Relaxed surfaces of BeRe2B2 (P4/mbm)

Miller indices refer to the conventional cell with roughly a = 5.6 Å, c = 3.0 Å. A slab's termination, or an adsorbate's site, needn't be the most stable one. Unless it was free, the lattice is the bulk crystal's, which may come from another functional.

A (201) slab (20 B, 10 Be and 20 Re atoms), relaxed in r2SCAN:
50
Lattice="5.5938 0 0 0 8.2759 0 0 0 23.7384" pbc="T T F"
B 4.853 0.842 7.312
B 3.537 4.98 7.312
Re 3.687 2.717 7.634
Re 4.704 6.855 7.634
B 0.767 0.044 7.677
Be 2.852 0.338 7.747
B 2.03 4.182 7.677
Be 5.539 4.476 7.747
Re 1.073 2.171 8.093
Re 1.723 6.309 8.093
B 4.942 3.067 9.302
B 3.449 7.205 9.302
Re 4.639 0.809 9.585
Re 3.752 4.947 9.585
Be 2.817 2.609 9.862
Be 5.573 6.747 9.862
Re 1.802 0.281 10.128
Re 0.995 4.419 10.128
B 0.703 2.191 10.242
B 2.094 6.329 10.242
B 3.449 1.166 11.387
B 4.941 5.304 11.387
Re 4.604 3.045 11.57
Re 3.787 7.183 11.57
Be 0 0.714 11.869
Be 2.797 4.852 11.869
Re 1.807 2.521 12.168
Re 0.99 6.659 12.168
B 2.145 0.263 12.351
B 0.652 4.401 12.351
B 3.5 3.375 13.497
B 4.891 7.513 13.497
Re 3.792 1.148 13.611
Re 4.599 5.286 13.611
Be 0.02 2.957 13.877
Be 2.776 7.095 13.877
Re 0.955 0.619 14.154
Re 1.842 4.757 14.154
B 2.145 2.5 14.436
B 0.652 6.637 14.436
Re 3.87 3.395 15.646
Re 4.52 7.533 15.646
Be 2.742 1.09 15.991
Be 0.055 5.228 15.991
B 4.827 1.384 16.061
Re 0.89 2.849 16.105
B 3.564 5.522 16.061
Re 1.907 6.987 16.105
B 0.74 0.587 16.426
B 2.057 4.725 16.426

A (100) slab (24 B, 12 Be and 24 Re atoms), relaxed in r2SCAN:
60
Lattice="6.0992 0 0 3.0496 5.5938 0 0 0 31.3013" pbc="T T F"
Be 3.05 5.482 7.542
B 6.099 2.204 7.978
B 3.05 2.269 8.133
Re 4.581 3.734 8.346
Re 7.617 3.734 8.346
Re 1.521 0.974 9.044
Re 4.579 0.974 9.044
B 6.099 4.973 9.311
B 3.05 4.916 9.432
Be 3.05 2.814 10.103
Be 6.099 2.79 10.07
B 3.05 0.653 10.689
B 6.099 0.681 10.687
Re 4.58 4.605 11.049
Re 7.619 4.605 11.049
Re 1.523 1.803 11.866
Re 4.576 1.803 11.866
B 3.05 3.463 12.195
B 6.099 3.451 12.184
Be 3.05 0.001 12.843
Be 3.05 5.589 12.834
B 3.05 2.13 13.504
B 6.099 2.135 13.514
Re 4.576 3.786 13.844
Re 7.623 3.786 13.844
Re 1.525 0.991 14.662
Re 4.574 0.991 14.662
B 3.05 4.931 14.989
B 6.099 4.934 14.988
Be 3.05 2.797 15.651
Be 6.099 2.797 15.651
B 3.05 0.662 16.312
B 6.099 0.659 16.313
Re 4.574 4.602 16.639
Re 7.624 4.602 16.639
Re 1.524 1.807 17.457
Re 4.576 1.807 17.457
B 3.05 3.464 17.798
B 6.099 3.459 17.788
Be 3.05 0.005 18.468
Be 3.05 5.593 18.458
B 3.05 2.131 19.107
B 6.099 2.143 19.117
Re 4.576 3.79 19.435
Re 7.622 3.79 19.435
Re 1.52 0.989 20.252
Re 4.58 0.989 20.252
B 3.05 4.941 20.613
B 6.099 4.913 20.614
Be 3.05 2.78 21.198
Be 6.099 2.804 21.231
B 3.05 0.677 21.87
B 6.099 0.621 21.99
Re 4.579 4.619 22.258
Re 7.62 4.619 22.258
Re 1.518 1.86 22.955
Re 4.581 1.86 22.955
B 3.05 3.325 23.168
B 6.099 3.39 23.323
Be 3.05 0.112 23.759

A (301) slab (28 B, 14 Be and 28 Re atoms), relaxed in r2SCAN with the first 25 atoms held:
70
Lattice="5.5938 0 0 0 10.7234 0 0 0 25.6058" pbc="T T F"
B 2.136 7.461 10.955
Re 0.991 5.562 11.138
Re 4.603 1.927 11.237
Be 2.797 3.745 11.187
B 3.457 0.028 11.419
B 0.66 3.4 11.751
Re 1.806 1.502 11.933
Re 3.787 8.59 12.032
Be 0 10.407 11.983
B 4.933 6.691 12.215
B 2.136 10.063 12.546
Re 0.991 8.164 12.728
Re 4.603 4.529 12.828
Be 2.797 6.346 12.778
B 3.457 2.63 13.01
B 0.66 6.002 13.341
Re 1.806 4.103 13.524
Re 3.787 0.468 13.623
Be 0 2.286 13.573
B 4.933 9.293 13.805
B 2.136 1.941 14.137
Re 0.991 0.043 14.319
Re 4.603 7.131 14.419
Be 2.797 8.948 14.369
B 3.457 5.232 14.601
B 4.994 9.582 7.483
Re 3.775 0.745 7.552
B 0.871 8.811 7.821
B 2.244 2.105 7.917
Be 2.852 9.233 8.042
Re 1.06 0.287 8.08
Re 4.727 7.499 8.231
B 3.568 5.582 8.291
Be 5.537 5.211 8.798
Re 1.777 7.058 8.798
Re 3.71 3.396 8.885
B 5.036 1.555 8.968
B 2.095 4.919 9.066
Re 1.014 2.987 9.531
Be 2.821 1.107 9.699
Re 4.617 10.041 9.739
B 3.464 8.15 9.817
B 0.655 0.785 10.142
Be 5.587 7.803 10.449
Re 1.791 9.633 10.389
Re 3.763 5.975 10.506
B 4.93 4.101 10.599
B 0.67 8.583 14.956
Be 0.005 4.88 15.093
Re 1.826 6.717 15.06
Re 3.795 3.06 15.176
B 4.902 1.187 15.426
Re 0.967 2.66 15.814
B 2.15 4.537 15.75
Be 2.821 0.834 15.904
Re 4.601 9.676 16.033
B 0.641 0.51 16.455
B 3.485 7.782 16.532
Re 3.851 5.639 16.745
Re 1.852 9.291 16.71
Be 0.044 7.51 16.84
Re 0.859 5.214 17.302
B 2.047 7.081 17.296
Re 4.591 1.646 17.542
Be 2.727 3.438 17.552
B 4.764 3.81 17.64
B 3.393 10.547 17.696
Re 1.793 1.177 18.048
B 0.71 3.114 18.049
Be 0.045 10.253 18.077

A (211) slab (24 B, 12 Be and 24 Re atoms), relaxed in r2SCAN with the first 22 atoms held:
60
Lattice="6.371 0 0 -2.9195 7.7438 0 0 0 25.5002" pbc="T T F"
Be 1.992 5.555 10.504
Re 3.591 3.652 11.128
B 4.031 1.424 11.189
B -1.344 7.176 11.242
Re 5.767 0.05 11.41
Be -0.464 2.609 11.471
Re -0.324 5.167 11.531
B 3.868 5.785 11.699
Re 1.852 1.565 11.813
B 1.412 3.793 11.753
Be 0.532 7.406 12.438
B 2.572 3.276 13.123
Re 2.132 5.504 13.062
B 0.116 1.284 13.177
Re 4.308 1.902 13.344
Be 4.447 4.46 13.405
Re -1.784 7.019 13.465
B 2.408 7.637 13.633
Re 0.392 3.417 13.747
B -0.048 5.644 13.687
Be 1.992 1.514 14.372
Re 0.672 7.355 14.996
B 4.045 5.549 7.288
B 1.571 3.463 7.4
B 0.321 2.265 7.521
Be -0.382 6.669 7.523
Re -2.677 7.714 7.502
B 4.22 0.1 7.742
Be 3.442 3.723 7.717
Re -0.538 4.233 7.651
Re 2.348 1.378 7.8
Re 1.87 5.624 7.964
Re 5.021 1.806 9.103
B 2.55 7.345 9.244
B 0.149 5.35 9.333
Re -2.057 5.961 9.529
Re 1.108 3.323 9.643
Be 0.966 0.788 9.664
B -1.081 3.938 9.735
B 2.866 1.969 9.778
Re 0.397 7.473 9.909
B 5.055 3.12 15.149
B 1.12 5.107 15.109
Re 2.864 3.749 15.236
Be 3.018 6.29 15.249
Re -0.315 1.11 15.359
B 3.847 1.734 15.563
Re -1.054 5.245 15.629
B -1.494 7.458 15.652
Re 2.124 1.458 16.932
Re 1.569 5.624 17.123
Re 4.596 2.933 17.249
B -0.279 6.974 17.222
Be 4.414 0.424 17.26
Re -2.599 7.059 17.432
B 2.461 3.592 17.493
B -0.035 1.511 17.588
B 3.645 4.848 17.598
Be 0.592 3.349 17.716
Be -0.782 5.202 17.981
